Relaxed structures from a DFT study of the reaction Al (adatom) + Sb (top layer) → Al (top layer) + Sb (adatom) (incorporation of an adatom) on clean Si(001)-2×1, with its top layer of Sb

They can include metastable forms, forms that only their symmetry keeps from distorting, and reference structures, such as a clean host or a free molecule. Many lattices were held, and may come from another functional. Learned potentials proposed many of the starting structures, and made any amorphous part.

A slab (1 Al, 32 H, 16 Sb and 96 Si atoms, net moment 1 μB), relaxed in r2SCAN+rVV10 with the first 64 atoms held:
145
Lattice="15.3748 0 0 0 15.3748 0 0 0 25" pbc="T T F"
H 1.922 0.789 6
H 5.766 0.789 6
H 9.609 0.789 6
H 13.453 0.789 6
H 1.922 3.055 6
H 5.766 3.055 6
H 9.609 3.055 6
H 13.453 3.055 6
H 1.922 4.633 6
H 5.766 4.633 6
H 9.609 4.633 6
H 13.453 4.633 6
H 1.922 6.899 6
H 5.766 6.899 6
H 9.609 6.899 6
H 13.453 6.899 6
H 1.922 8.476 6
H 5.766 8.476 6
H 9.609 8.476 6
H 13.453 8.476 6
H 1.922 10.742 6
H 5.766 10.742 6
H 9.609 10.742 6
H 13.453 10.742 6
H 1.922 12.32 6
H 5.766 12.32 6
H 9.609 12.32 6
H 13.453 12.32 6
H 1.922 14.586 6
H 5.766 14.586 6
H 9.609 14.586 6
H 13.453 14.586 6
Si 1.922 1.922 6.968
Si 5.766 1.922 6.968
Si 9.609 1.922 6.968
Si 13.453 1.922 6.968
Si 1.922 5.766 6.968
Si 5.766 5.766 6.968
Si 9.609 5.766 6.968
Si 13.453 5.766 6.968
Si 1.922 9.609 6.968
Si 5.766 9.609 6.968
Si 9.609 9.609 6.968
Si 13.453 9.609 6.968
Si 1.922 13.453 6.968
Si 5.766 13.453 6.968
Si 9.609 13.453 6.968
Si 13.453 13.453 6.968
Si 0 1.922 8.327
Si 3.844 1.922 8.327
Si 7.687 1.922 8.327
Si 11.531 1.922 8.327
Si 0 5.766 8.327
Si 3.844 5.766 8.327
Si 7.687 5.766 8.327
Si 11.531 5.766 8.327
Si 0 9.609 8.327
Si 3.844 9.609 8.327
Si 7.687 9.609 8.327
Si 11.531 9.609 8.327
Si 0 13.453 8.327
Si 3.844 13.453 8.327
Si 7.687 13.453 8.327
Si 11.531 13.453 8.327
Si 3.873 0 9.686
Si 7.658 0 9.685
Si 11.559 0 9.683
Si 15.348 0 9.683
Si 11.543 3.838 9.668
Si 15.364 3.837 9.668
Si 3.865 3.851 9.698
Si 7.667 3.851 9.699
Si 3.871 7.687 9.676
Si 7.662 7.687 9.677
Si 11.563 7.687 9.676
Si 15.344 7.687 9.676
Si 3.865 11.523 9.698
Si 7.667 11.523 9.699
Si 11.542 11.537 9.668
Si 15.365 11.537 9.669
Si 1.922 0 10.971
Si 9.609 0 10.97
Si 13.453 3.796 11.04
Si 1.911 3.867 10.998
Si 9.621 3.868 10.998
Si 1.917 7.686 10.962
Si 9.616 7.687 10.963
Si 1.912 11.506 10.999
Si 9.621 11.506 10.998
Si 13.453 11.578 11.04
Si 5.766 0 11.12
Si 13.453 0 11.11
Si 5.765 3.85 11.128
Si 5.766 7.687 11.095
Si 13.453 7.687 11.1
Si 5.766 11.525 11.128
Si 1.918 1.926 12.292
Si 9.612 1.927 12.29
Si 1.877 5.804 12.33
Si 9.657 5.805 12.33
Si 1.877 9.569 12.329
Si 9.656 9.57 12.33
Si 1.921 13.448 12.291
Si 9.613 13.448 12.289
Si 13.453 5.689 12.401
Si 13.452 9.685 12.401
Si 5.766 1.925 12.519
Si 13.452 1.922 12.496
Si 5.766 5.804 12.539
Si 5.765 9.57 12.539
Si 5.767 13.451 12.519
Si 13.454 13.453 12.496
Si 0.1 1.928 13.737
Si 3.73 1.927 13.745
Si 7.801 1.929 13.744
Si 11.429 1.929 13.736
Si 0 5.769 13.733
Si 11.53 5.769 13.734
Si 0 9.606 13.733
Si 11.53 9.605 13.733
Si 0.102 13.446 13.736
Si 3.732 13.446 13.746
Si 7.802 13.447 13.745
Si 11.43 13.445 13.735
Si 3.7 5.786 13.771
Si 7.832 5.787 13.772
Si 3.699 9.587 13.77
Si 7.831 9.589 13.773
Al 5.765 7.688 14.614
Sb 0.426 -0.001 15.427
Sb 3.383 0 15.435
Sb 8.149 0 15.433
Sb 11.104 0 15.426
Sb 3.376 3.847 15.444
Sb 8.158 3.848 15.447
Sb 0.417 3.856 15.429
Sb 11.118 3.857 15.43
Sb 11.959 7.687 15.414
Sb 14.948 7.688 15.413
Sb 0.418 11.517 15.429
Sb 3.377 11.525 15.443
Sb 8.16 11.529 15.447
Sb 11.119 11.518 15.428
Sb 3.318 7.686 15.531
Sb 8.211 7.688 15.532

A slab (1 Al, 32 H, 16 Sb and 96 Si atoms, net moment 1 μB), relaxed in r2SCAN+rVV10 with the first 64 atoms held:
145
Lattice="15.3748 0 0 0 15.3748 0 0 0 25" pbc="T T F"
H 1.922 0.789 6
H 5.766 0.789 6
H 9.609 0.789 6
H 13.453 0.789 6
H 1.922 3.055 6
H 5.766 3.055 6
H 9.609 3.055 6
H 13.453 3.055 6
H 1.922 4.633 6
H 5.766 4.633 6
H 9.609 4.633 6
H 13.453 4.633 6
H 1.922 6.899 6
H 5.766 6.899 6
H 9.609 6.899 6
H 13.453 6.899 6
H 1.922 8.476 6
H 5.766 8.476 6
H 9.609 8.476 6
H 13.453 8.476 6
H 1.922 10.742 6
H 5.766 10.742 6
H 9.609 10.742 6
H 13.453 10.742 6
H 1.922 12.32 6
H 5.766 12.32 6
H 9.609 12.32 6
H 13.453 12.32 6
H 1.922 14.586 6
H 5.766 14.586 6
H 9.609 14.586 6
H 13.453 14.586 6
Si 1.922 1.922 6.968
Si 5.766 1.922 6.968
Si 9.609 1.922 6.968
Si 13.453 1.922 6.968
Si 1.922 5.766 6.968
Si 5.766 5.766 6.968
Si 9.609 5.766 6.968
Si 13.453 5.766 6.968
Si 1.922 9.609 6.968
Si 5.766 9.609 6.968
Si 9.609 9.609 6.968
Si 13.453 9.609 6.968
Si 1.922 13.453 6.968
Si 5.766 13.453 6.968
Si 9.609 13.453 6.968
Si 13.453 13.453 6.968
Si 0 1.922 8.327
Si 3.844 1.922 8.327
Si 7.687 1.922 8.327
Si 11.531 1.922 8.327
Si 0 5.766 8.327
Si 3.844 5.766 8.327
Si 7.687 5.766 8.327
Si 11.531 5.766 8.327
Si 0 9.609 8.327
Si 3.844 9.609 8.327
Si 7.687 9.609 8.327
Si 11.531 9.609 8.327
Si 0 13.453 8.327
Si 3.844 13.453 8.327
Si 7.687 13.453 8.327
Si 11.531 13.453 8.327
Si 3.869 -0.001 9.687
Si 7.662 -0.001 9.686
Si 11.552 0 9.683
Si 15.354 0 9.682
Si 3.869 3.844 9.686
Si 7.662 3.845 9.686
Si 11.552 3.844 9.682
Si 15.353 3.844 9.684
Si 3.866 7.687 9.681
Si 7.665 7.687 9.682
Si 11.56 7.684 9.677
Si 15.346 7.684 9.677
Si 3.866 11.532 9.681
Si 7.665 11.532 9.681
Si 11.56 11.534 9.677
Si 15.345 11.534 9.678
Si 1.925 3.855 10.983
Si 9.606 3.854 10.983
Si 1.917 7.682 10.971
Si 9.614 7.682 10.97
Si 1.917 11.536 10.97
Si 9.613 11.537 10.97
Si 1.925 15.364 10.984
Si 9.606 15.363 10.984
Si 5.766 0.002 11.111
Si 13.454 0.007 11.094
Si 5.764 3.842 11.111
Si 13.451 3.837 11.095
Si 5.765 7.673 11.1
Si 13.453 7.679 11.098
Si 5.765 11.546 11.099
Si 13.452 11.538 11.099
Si 1.922 1.922 12.291
Si 9.61 1.922 12.291
Si 1.923 5.779 12.318
Si 9.609 5.779 12.317
Si 1.869 9.61 12.277
Si 9.662 9.61 12.276
Si 1.922 13.439 12.318
Si 9.607 13.439 12.318
Si 5.766 1.922 12.514
Si 13.453 1.921 12.499
Si 13.452 5.749 12.485
Si 5.764 5.761 12.513
Si 5.765 9.609 12.467
Si 13.452 9.608 12.472
Si 5.767 13.458 12.512
Si 13.453 13.471 12.483
Si 0.105 1.922 13.737
Si 3.734 1.922 13.745
Si 7.798 1.922 13.745
Si 11.427 1.922 13.737
Si 0.082 5.774 13.741
Si 11.447 5.776 13.743
Si 0.06 9.608 13.747
Si 3.711 9.61 13.702
Si 7.819 9.611 13.701
Si 11.47 9.611 13.747
Si 0.082 13.442 13.742
Si 11.449 13.443 13.741
Si 3.753 5.776 13.766
Si 7.776 5.773 13.763
Si 3.755 13.445 13.764
Si 7.778 13.442 13.766
Sb 3.39 0.001 15.443
Sb 8.139 0 15.443
Sb 0.433 3.848 15.427
Sb 3.393 3.844 15.442
Sb 8.142 3.843 15.443
Sb 11.101 3.848 15.427
Sb 0.291 7.686 15.435
Sb 3.412 7.724 15.442
Sb 8.117 7.721 15.441
Sb 11.235 7.69 15.435
Sb 0.28 11.529 15.436
Sb 3.411 11.499 15.442
Sb 8.122 11.495 15.443
Sb 11.256 11.533 15.437
Sb 0.431 15.369 15.426
Sb 11.098 15.37 15.427
Al 5.766 9.622 15.604

A slab (1 Al, 32 H, 16 Sb and 96 Si atoms, net moment 1 μB), relaxed in r2SCAN+rVV10 with the first 64 atoms held:
145
Lattice="15.3748 0 0 0 15.3748 0 0 0 25" pbc="T T F"
H 1.922 0.789 6
H 5.766 0.789 6
H 9.609 0.789 6
H 13.453 0.789 6
H 1.922 3.055 6
H 5.766 3.055 6
H 9.609 3.055 6
H 13.453 3.055 6
H 1.922 4.633 6
H 5.766 4.633 6
H 9.609 4.633 6
H 13.453 4.633 6
H 1.922 6.899 6
H 5.766 6.899 6
H 9.609 6.899 6
H 13.453 6.899 6
H 1.922 8.476 6
H 5.766 8.476 6
H 9.609 8.476 6
H 13.453 8.476 6
H 1.922 10.742 6
H 5.766 10.742 6
H 9.609 10.742 6
H 13.453 10.742 6
H 1.922 12.32 6
H 5.766 12.32 6
H 9.609 12.32 6
H 13.453 12.32 6
H 1.922 14.586 6
H 5.766 14.586 6
H 9.609 14.586 6
H 13.453 14.586 6
Si 1.922 1.922 6.968
Si 5.766 1.922 6.968
Si 9.609 1.922 6.968
Si 13.453 1.922 6.968
Si 1.922 5.766 6.968
Si 5.766 5.766 6.968
Si 9.609 5.766 6.968
Si 13.453 5.766 6.968
Si 1.922 9.609 6.968
Si 5.766 9.609 6.968
Si 9.609 9.609 6.968
Si 13.453 9.609 6.968
Si 1.922 13.453 6.968
Si 5.766 13.453 6.968
Si 9.609 13.453 6.968
Si 13.453 13.453 6.968
Si 0 1.922 8.327
Si 3.844 1.922 8.327
Si 7.687 1.922 8.327
Si 11.531 1.922 8.327
Si 0 5.766 8.327
Si 3.844 5.766 8.327
Si 7.687 5.766 8.327
Si 11.531 5.766 8.327
Si 0 9.609 8.327
Si 3.844 9.609 8.327
Si 7.687 9.609 8.327
Si 11.531 9.609 8.327
Si 0 13.453 8.327
Si 3.844 13.453 8.327
Si 7.687 13.453 8.327
Si 11.531 13.453 8.327
Si 3.871 -0.001 9.686
Si 7.661 -0.001 9.686
Si 11.558 0 9.684
Si 15.348 0 9.684
Si 3.85 3.84 9.673
Si 7.679 3.84 9.674
Si 11.545 3.849 9.694
Si 15.359 3.849 9.695
Si 3.874 7.685 9.678
Si 7.657 7.685 9.678
Si 11.555 7.686 9.683
Si 15.351 7.687 9.683
Si 3.86 11.539 9.666
Si 7.672 11.539 9.666
Si 11.545 11.527 9.691
Si 15.361 11.526 9.691
Si 5.764 3.797 11.042
Si 1.928 3.876 11.012
Si 9.601 3.876 11.011
Si 1.928 7.678 10.97
Si 9.603 7.678 10.97
Si 1.939 11.514 10.993
Si 9.593 11.514 10.993
Si 5.766 11.577 11.045
Si 1.922 15.372 10.975
Si 9.611 15.372 10.976
Si 5.766 -0.001 11.115
Si 13.453 0.003 11.112
Si 13.452 3.837 11.104
Si 5.765 7.685 11.101
Si 13.453 7.679 11.102
Si 13.453 11.545 11.1
Si 1.925 1.926 12.292
Si 9.608 1.926 12.292
Si 1.977 9.575 12.313
Si 9.553 9.575 12.312
Si 1.924 13.445 12.301
Si 9.611 13.444 12.302
Si 5.765 5.689 12.406
Si 1.935 5.811 12.364
Si 9.595 5.809 12.363
Si 5.766 9.682 12.405
Si 5.766 1.923 12.5
Si 13.453 1.923 12.514
Si 13.453 5.752 12.496
Si 13.453 9.616 12.476
Si 5.767 13.451 12.502
Si 13.454 13.458 12.512
Si 0.111 1.923 13.744
Si 3.74 1.928 13.74
Si 7.792 1.929 13.739
Si 11.421 1.923 13.744
Si 3.837 5.769 13.735
Si 7.694 5.769 13.735
Si 0.121 9.61 13.717
Si 3.84 9.604 13.737
Si 7.691 9.605 13.738
Si 11.409 9.609 13.716
Si 3.743 13.436 13.745
Si 7.791 13.437 13.745
Si 0.07 5.776 13.772
Si 11.46 5.776 13.771
Si 0.102 13.447 13.751
Si 11.433 13.446 13.753
Sb 0.456 -0.001 15.436
Sb 0.452 3.843 15.442
Sb 11.08 3.843 15.442
Sb 3.408 3.858 15.429
Sb 8.123 3.858 15.429
Sb 0.476 7.706 15.44
Sb 4.27 7.684 15.417
Sb 7.261 7.685 15.416
Sb 11.048 7.705 15.437
Sb 0.421 11.502 15.435
Sb 3.413 11.509 15.433
Sb 8.121 11.51 15.434
Sb 11.115 11.499 15.437
Sb 3.413 15.372 15.426
Sb 8.119 15.372 15.426
Sb 11.076 15.373 15.436
Al 13.448 8.85 15.605

A slab (1 Al, 32 H, 16 Sb and 96 Si atoms, net moment 1 μB), relaxed in r2SCAN+rVV10 with the first 64 atoms held:
145
Lattice="15.3748 0 0 0 15.3748 0 0 0 25" pbc="T T F"
H 1.922 0.789 6
H 5.766 0.789 6
H 9.609 0.789 6
H 13.453 0.789 6
H 1.922 3.055 6
H 5.766 3.055 6
H 9.609 3.055 6
H 13.453 3.055 6
H 1.922 4.633 6
H 5.766 4.633 6
H 9.609 4.633 6
H 13.453 4.633 6
H 1.922 6.899 6
H 5.766 6.899 6
H 9.609 6.899 6
H 13.453 6.899 6
H 1.922 8.476 6
H 5.766 8.476 6
H 9.609 8.476 6
H 13.453 8.476 6
H 1.922 10.742 6
H 5.766 10.742 6
H 9.609 10.742 6
H 13.453 10.742 6
H 1.922 12.32 6
H 5.766 12.32 6
H 9.609 12.32 6
H 13.453 12.32 6
H 1.922 14.586 6
H 5.766 14.586 6
H 9.609 14.586 6
H 13.453 14.586 6
Si 1.922 1.922 6.968
Si 5.766 1.922 6.968
Si 9.609 1.922 6.968
Si 13.453 1.922 6.968
Si 1.922 5.766 6.968
Si 5.766 5.766 6.968
Si 9.609 5.766 6.968
Si 13.453 5.766 6.968
Si 1.922 9.609 6.968
Si 5.766 9.609 6.968
Si 9.609 9.609 6.968
Si 13.453 9.609 6.968
Si 1.922 13.453 6.968
Si 5.766 13.453 6.968
Si 9.609 13.453 6.968
Si 13.453 13.453 6.968
Si 0 1.922 8.327
Si 3.844 1.922 8.327
Si 7.687 1.922 8.327
Si 11.531 1.922 8.327
Si 0 5.766 8.327
Si 3.844 5.766 8.327
Si 7.687 5.766 8.327
Si 11.531 5.766 8.327
Si 0 9.609 8.327
Si 3.844 9.609 8.327
Si 7.687 9.609 8.327
Si 11.531 9.609 8.327
Si 0 13.453 8.327
Si 3.844 13.453 8.327
Si 7.687 13.453 8.327
Si 11.531 13.453 8.327
Si 3.872 0 9.682
Si 7.661 0 9.684
Si 11.556 0 9.685
Si 15.346 0 9.682
Si 3.87 3.843 9.679
Si 7.658 3.843 9.68
Si 11.561 3.843 9.679
Si 15.348 3.842 9.68
Si 3.874 7.687 9.683
Si 7.663 7.687 9.685
Si 11.557 7.687 9.685
Si 15.346 7.687 9.682
Si 3.87 11.532 9.679
Si 7.658 11.531 9.68
Si 11.561 11.531 9.68
Si 15.348 11.532 9.68
Si 1.922 0 10.964
Si 9.608 0 10.976
Si 1.922 3.842 10.963
Si 9.61 3.841 10.959
Si 1.923 7.688 10.965
Si 9.611 7.688 10.98
Si 1.922 11.532 10.964
Si 9.61 11.534 10.959
Si 5.766 0.001 11.111
Si 13.452 -0.001 11.111
Si 5.763 3.839 11.106
Si 13.456 3.84 11.106
Si 5.769 7.688 11.111
Si 13.452 7.688 11.111
Si 5.762 11.537 11.106
Si 13.456 11.535 11.106
Si 1.922 1.922 12.282
Si 9.609 1.927 12.291
Si 1.923 5.764 12.28
Si 9.613 5.756 12.291
Si 1.922 9.61 12.281
Si 9.613 9.619 12.291
Si 9.609 13.447 12.291
Si 1.922 13.453 12.282
Si 5.768 1.922 12.509
Si 13.452 1.921 12.507
Si 5.762 5.759 12.5
Si 13.46 5.759 12.5
Si 5.761 9.616 12.499
Si 13.459 9.616 12.5
Si 5.768 13.454 12.508
Si 13.451 13.452 12.509
Si 0.109 1.921 13.733
Si 3.735 1.921 13.734
Si 7.795 1.932 13.744
Si 11.424 1.931 13.743
Si 7.787 5.723 13.738
Si 11.436 5.723 13.739
Si 0.111 5.762 13.733
Si 3.735 5.762 13.732
Si 0.111 9.613 13.733
Si 3.735 9.612 13.733
Si 7.786 9.651 13.736
Si 11.435 9.65 13.738
Si 7.795 13.442 13.744
Si 11.424 13.44 13.744
Si 0.108 13.453 13.733
Si 3.736 13.453 13.733
Sb 0.441 0 15.425
Sb 3.398 0 15.426
Sb 8.132 0 15.424
Sb 11.086 -0.001 15.423
Sb 0.445 3.842 15.427
Sb 3.404 3.843 15.426
Sb 0.441 7.688 15.422
Sb 3.4 7.687 15.422
Sb 8.145 7.689 15.386
Sb 11.077 7.686 15.385
Sb 0.446 11.532 15.427
Sb 3.404 11.532 15.426
Sb 8.139 3.839 15.466
Sb 11.083 3.837 15.464
Sb 8.137 11.534 15.466
Sb 11.078 11.533 15.467
Al 9.619 7.777 17.878

A slab (1 Al, 32 H, 16 Sb and 96 Si atoms, net moment 1 μB), relaxed in r2SCAN+rVV10 with the first 64 atoms held:
145
Lattice="15.3748 0 0 0 15.3748 0 0 0 25" pbc="T T F"
H 1.922 0.789 6
H 5.766 0.789 6
H 9.609 0.789 6
H 13.453 0.789 6
H 1.922 3.055 6
H 5.766 3.055 6
H 9.609 3.055 6
H 13.453 3.055 6
H 1.922 4.633 6
H 5.766 4.633 6
H 9.609 4.633 6
H 13.453 4.633 6
H 1.922 6.899 6
H 5.766 6.899 6
H 9.609 6.899 6
H 13.453 6.899 6
H 1.922 8.476 6
H 5.766 8.476 6
H 9.609 8.476 6
H 13.453 8.476 6
H 1.922 10.742 6
H 5.766 10.742 6
H 9.609 10.742 6
H 13.453 10.742 6
H 1.922 12.32 6
H 5.766 12.32 6
H 9.609 12.32 6
H 13.453 12.32 6
H 1.922 14.586 6
H 5.766 14.586 6
H 9.609 14.586 6
H 13.453 14.586 6
Si 1.922 1.922 6.968
Si 5.766 1.922 6.968
Si 9.609 1.922 6.968
Si 13.453 1.922 6.968
Si 1.922 5.766 6.968
Si 5.766 5.766 6.968
Si 9.609 5.766 6.968
Si 13.453 5.766 6.968
Si 1.922 9.609 6.968
Si 5.766 9.609 6.968
Si 9.609 9.609 6.968
Si 13.453 9.609 6.968
Si 1.922 13.453 6.968
Si 5.766 13.453 6.968
Si 9.609 13.453 6.968
Si 13.453 13.453 6.968
Si 0 1.922 8.327
Si 3.844 1.922 8.327
Si 7.687 1.922 8.327
Si 11.531 1.922 8.327
Si 0 5.766 8.327
Si 3.844 5.766 8.327
Si 7.687 5.766 8.327
Si 11.531 5.766 8.327
Si 0 9.609 8.327
Si 3.844 9.609 8.327
Si 7.687 9.609 8.327
Si 11.531 9.609 8.327
Si 0 13.453 8.327
Si 3.844 13.453 8.327
Si 7.687 13.453 8.327
Si 11.531 13.453 8.327
Si 3.871 0.001 9.68
Si 7.66 -0.001 9.684
Si 11.558 -0.001 9.684
Si 15.346 0 9.68
Si 3.872 3.843 9.68
Si 7.659 3.844 9.682
Si 11.56 3.844 9.681
Si 15.348 3.842 9.68
Si 3.873 7.687 9.682
Si 7.662 7.687 9.685
Si 11.556 7.687 9.685
Si 15.347 7.687 9.682
Si 3.87 11.533 9.679
Si 7.659 11.531 9.681
Si 11.559 11.531 9.681
Si 15.348 11.533 9.679
Si 1.921 0 10.962
Si 1.923 3.843 10.964
Si 9.61 3.841 10.966
Si 1.923 7.688 10.966
Si 9.609 7.687 10.98
Si 1.922 11.532 10.963
Si 9.609 11.535 10.966
Si 9.609 15.365 10.973
Si 5.763 -0.001 11.108
Si 5.764 3.842 11.109
Si 13.456 3.838 11.108
Si 5.768 7.688 11.111
Si 13.452 7.687 11.109
Si 5.76 11.537 11.103
Si 13.457 11.536 11.103
Si 13.454 15.373 11.109
Si 1.923 1.921 12.283
Si 9.609 1.917 12.287
Si 1.924 5.764 12.283
Si 9.61 5.759 12.297
Si 1.923 9.611 12.283
Si 9.608 9.617 12.293
Si 9.608 13.444 12.305
Si 1.923 13.454 12.282
Si 5.766 1.92 12.506
Si 13.454 1.919 12.507
Si 5.761 5.763 12.506
Si 13.464 5.761 12.501
Si 5.76 9.617 12.495
Si 13.46 9.616 12.494
Si 5.766 13.454 12.504
Si 13.454 13.453 12.505
Si 0.11 1.921 13.735
Si 3.736 1.921 13.734
Si 7.794 1.908 13.738
Si 11.425 1.909 13.738
Si 7.787 5.721 13.747
Si 11.439 5.716 13.739
Si 0.114 5.763 13.737
Si 3.734 5.763 13.737
Si 0.11 9.611 13.732
Si 3.736 9.612 13.732
Si 7.781 9.63 13.737
Si 11.439 9.629 13.73
Si 11.435 13.434 13.748
Si 0.109 13.453 13.732
Si 3.737 13.453 13.731
Si 7.783 13.425 13.75
Sb 0.444 3.841 15.427
Sb 3.402 3.841 15.427
Sb 8.136 3.816 15.448
Sb 11.088 3.818 15.447
Sb 0.444 7.689 15.423
Sb 3.402 7.689 15.423
Sb 8.166 7.694 15.401
Sb 11.09 7.683 15.391
Sb 0.444 11.532 15.423
Sb 3.4 11.533 15.423
Sb 0.444 15.373 15.424
Sb 3.401 15.373 15.423
Sb 8.13 15.358 15.427
Sb 11.085 15.36 15.43
Sb 8.165 11.5 15.483
Sb 11.063 11.504 15.47
Al 9.62 9.151 17.53

A slab (1 Al, 32 H, 16 Sb and 96 Si atoms, net moment 1 μB), relaxed in r2SCAN+rVV10 with the first 64 atoms held:
145
Lattice="15.3748 0 0 0 15.3748 0 0 0 25" pbc="T T F"
H 1.922 0.789 6
H 5.766 0.789 6
H 9.609 0.789 6
H 13.453 0.789 6
H 1.922 3.055 6
H 5.766 3.055 6
H 9.609 3.055 6
H 13.453 3.055 6
H 1.922 4.633 6
H 5.766 4.633 6
H 9.609 4.633 6
H 13.453 4.633 6
H 1.922 6.899 6
H 5.766 6.899 6
H 9.609 6.899 6
H 13.453 6.899 6
H 1.922 8.476 6
H 5.766 8.476 6
H 9.609 8.476 6
H 13.453 8.476 6
H 1.922 10.742 6
H 5.766 10.742 6
H 9.609 10.742 6
H 13.453 10.742 6
H 1.922 12.32 6
H 5.766 12.32 6
H 9.609 12.32 6
H 13.453 12.32 6
H 1.922 14.586 6
H 5.766 14.586 6
H 9.609 14.586 6
H 13.453 14.586 6
Si 1.922 1.922 6.968
Si 5.766 1.922 6.968
Si 9.609 1.922 6.968
Si 13.453 1.922 6.968
Si 1.922 5.766 6.968
Si 5.766 5.766 6.968
Si 9.609 5.766 6.968
Si 13.453 5.766 6.968
Si 1.922 9.609 6.968
Si 5.766 9.609 6.968
Si 9.609 9.609 6.968
Si 13.453 9.609 6.968
Si 1.922 13.453 6.968
Si 5.766 13.453 6.968
Si 9.609 13.453 6.968
Si 13.453 13.453 6.968
Si 0 1.922 8.327
Si 3.844 1.922 8.327
Si 7.687 1.922 8.327
Si 11.531 1.922 8.327
Si 0 5.766 8.327
Si 3.844 5.766 8.327
Si 7.687 5.766 8.327
Si 11.531 5.766 8.327
Si 0 9.609 8.327
Si 3.844 9.609 8.327
Si 7.687 9.609 8.327
Si 11.531 9.609 8.327
Si 0 13.453 8.327
Si 3.844 13.453 8.327
Si 7.687 13.453 8.327
Si 11.531 13.453 8.327
Si 3.872 0 9.682
Si 7.658 0 9.681
Si 11.561 0 9.681
Si 15.347 0 9.682
Si 3.866 3.841 9.675
Si 7.666 3.846 9.685
Si 11.552 3.846 9.685
Si 15.352 3.84 9.675
Si 3.871 7.687 9.682
Si 7.66 7.689 9.686
Si 11.559 7.689 9.686
Si 15.347 7.687 9.682
Si 3.866 11.534 9.675
Si 7.67 11.527 9.689
Si 11.549 11.527 9.688
Si 15.353 11.534 9.675
Si 1.922 0.001 10.966
Si 9.609 0.002 10.962
Si 1.922 3.846 10.967
Si 9.609 3.867 10.991
Si 1.922 7.687 10.967
Si 9.609 7.694 10.978
Si 1.922 11.53 10.967
Si 9.61 11.498 11.005
Si 5.765 0.003 11.111
Si 13.454 0.003 11.111
Si 5.759 3.834 11.091
Si 13.459 3.834 11.092
Si 5.764 7.688 11.111
Si 13.454 7.688 11.111
Si 5.76 11.542 11.09
Si 13.459 11.542 11.09
Si 1.923 1.924 12.284
Si 9.61 1.926 12.286
Si 1.922 5.768 12.29
Si 9.609 5.798 12.326
Si 1.923 9.608 12.289
Si 9.611 13.45 12.282
Si 1.923 13.453 12.284
Si 9.61 9.572 12.362
Si 5.764 1.925 12.505
Si 13.456 1.925 12.506
Si 5.754 5.744 12.483
Si 13.464 5.744 12.484
Si 5.749 9.633 12.482
Si 13.471 9.633 12.482
Si 5.762 13.453 12.502
Si 13.459 13.452 12.502
Si 0.111 1.926 13.736
Si 3.736 1.925 13.736
Si 7.795 1.926 13.735
Si 11.426 1.926 13.736
Si 0.103 5.767 13.734
Si 3.742 5.767 13.734
Si 7.756 5.756 13.744
Si 11.463 5.757 13.744
Si 0.106 9.609 13.734
Si 3.74 9.608 13.734
Si 0.111 13.452 13.736
Si 3.735 13.451 13.736
Si 7.795 13.461 13.728
Si 11.426 13.461 13.729
Si 7.736 9.597 13.766
Si 11.484 9.597 13.766
Sb 0.445 0.001 15.424
Sb 3.402 0.001 15.424
Sb 8.132 0.001 15.426
Sb 11.089 0.001 15.426
Sb 0.444 3.848 15.426
Sb 3.401 3.847 15.426
Sb 8.135 3.844 15.434
Sb 11.085 3.845 15.434
Sb 0.413 7.688 15.425
Sb 3.431 7.687 15.425
Sb 7.601 7.666 15.438
Sb 11.617 7.666 15.439
Sb 0.445 11.529 15.425
Sb 3.402 11.529 15.425
Sb 8.135 11.538 15.445
Sb 11.085 11.538 15.445
Al 9.608 9.018 16.977
